Relaxed point defects in Ru3Si (P4/mmm)

Each is one defect in a periodic cell, named by the atoms that it adds and removes. Nearby atoms may have rearranged, and its site needn't be the most stable one. Unless it was free, the lattice is the bulk crystal's, which may come from another functional.

One Ru vacancy (Ru47Si16), relaxed in r2SCAN:
63
Lattice="-5.616 -5.616 6.5897 -5.616 5.616 6.5897 -22.4639 0 13.1795" pbc="T T T"
Si -2.81 0.018 3.288
Si -2.81 2.79 3.288
Ru -4.212 -1.41 4.74
Ru -4.212 1.404 4.743
Ru -5.687 -2.737 6.54
Ru -8.384 -2.767 6.574
Ru -8.368 -0.056 6.588
Ru -5.657 -0.04 6.574
Ru -5.657 2.848 6.574
Ru -9.828 -4.212 8.395
Ru -9.828 -1.409 8.437
Ru -12.641 1.404 8.437
Ru -9.828 1.404 8.408
Ru -9.828 4.217 8.437
Ru -12.649 -1.417 8.45
Si -11.23 -5.598 9.878
Si -11.23 -2.826 9.878
Si -16.83 0.002 9.878
Si -14.058 0.002 9.878
Si -11.219 0.013 9.866
Si -8.437 0.013 9.866
Si -11.219 2.795 9.866
Si -8.437 2.795 9.866
Ru -12.666 -4.212 11.32
Ru -15.444 -1.434 11.32
Ru -12.632 -1.4 11.306
Ru -9.828 -1.398 11.33
Ru -15.444 1.404 11.333
Ru -12.63 1.404 11.33
Ru -12.632 4.208 11.306
Ru -9.828 1.404 11.386
Ru -19.584 -0.071 13.129
Ru -11.303 -0.071 13.129
Ru -19.615 -2.768 13.164
Ru -16.904 -2.752 13.178
Ru -13.984 -2.752 13.178
Ru -16.888 -0.041 13.164
Ru -14 -0.041 13.164
Ru -16.888 2.849 13.164
Ru -21.06 -4.212 14.984
Ru -23.854 -1.391 15.04
Ru -21.06 -1.415 15.023
Ru -18.265 -1.391 15.04
Ru -23.879 1.404 15.023
Ru -18.241 1.404 15.023
Ru -21.06 4.223 15.023
Si -22.364 0.1 16.365
Si -19.756 0.1 16.365
Si -22.364 2.708 16.365
Si -19.756 2.708 16.365
Si -22.446 -2.81 16.467
Si -19.674 -2.81 16.467
Ru -23.873 -4.212 17.919
Ru -23.871 -1.408 17.896
Ru -21.06 -1.374 17.91
Ru -23.838 1.404 17.91
Ru -23.871 4.216 17.896
Ru -21.06 1.404 18.022
Ru -25.2 -2.737 19.719
Ru -22.52 -0.056 19.768
Ru -25.231 -0.04 19.753
Ru -29.47 -1.417 21.63
Ru -29.479 1.404 21.616

One Si vacancy (Ru48Si15), relaxed in r2SCAN:
63
Lattice="-5.616 -5.616 6.5897 -5.616 5.616 6.5897 -22.4639 0 13.1795" pbc="T T T"
Si -5.616 0 3.295
Ru -4.202 -1.396 4.74
Ru -4.202 1.396 4.74
Ru -8.424 -2.808 6.59
Ru -5.616 -2.803 6.59
Ru -8.419 0 6.59
Ru -5.616 0 6.59
Ru -8.424 2.808 6.59
Ru -5.616 2.803 6.59
Ru -9.818 -4.22 8.439
Ru -12.641 -1.409 8.441
Ru -9.822 -1.409 8.441
Ru -12.641 1.409 8.441
Ru -9.822 1.409 8.441
Ru -9.818 4.22 8.439
Si -11.232 -2.815 9.885
Si -16.848 0 9.885
Si -14.047 0 9.885
Si -11.232 0 9.885
Si -11.232 2.815 9.885
Ru -12.646 -4.22 11.33
Ru -15.452 -1.414 11.33
Ru -12.641 -1.409 11.328
Ru -9.822 -1.409 11.328
Ru -15.452 1.414 11.33
Ru -12.641 1.409 11.328
Ru -9.822 1.409 11.328
Ru -12.646 4.22 11.33
Ru -19.656 -2.808 13.179
Ru -16.848 -2.803 13.18
Ru -22.464 0 13.209
Ru -19.651 0 13.179
Ru -16.848 0 13.179
Ru -14.045 0 13.179
Ru -19.656 2.808 13.179
Ru -16.848 2.803 13.18
Ru -21.068 -4.202 15.029
Ru -23.858 -1.394 14.978
Ru -21.07 -1.394 14.978
Ru -18.262 -1.396 15.029
Ru -23.858 1.394 14.978
Ru -21.07 1.394 14.978
Ru -18.262 1.396 15.029
Ru -21.068 4.202 15.029
Si -25.255 -2.791 16.474
Si -19.673 -2.791 16.474
Si -22.464 -2.729 16.474
Si -25.192 0 16.474
Si -19.735 0 16.474
Si -22.464 2.729 16.474
Si -25.255 2.791 16.474
Si -19.673 2.791 16.474
Ru -23.86 -4.202 17.92
Ru -23.86 4.202 17.92
Ru -23.858 -1.394 17.97
Ru -21.07 -1.394 17.97
Ru -23.858 1.394 17.97
Ru -21.07 1.394 17.97
Ru -22.464 0 19.74
Ru -25.277 0 19.769
Ru -29.476 -1.414 21.619
Ru -29.476 1.414 21.619
Si -30.881 0 23.064
